Relaxed crystal structures

MgRh2Si2 (I4/mmm), relaxed in r2SCAN:
{"group": "I4/mmm", "cell": {"a": 4.017, "c": 9.635}, "sites": [["Mg", "2a", 0, 0, 0], ["Rh", "4d", 0, 0.5, 0.25], ["Si", "4e", 0, 0, 0.3782]]}
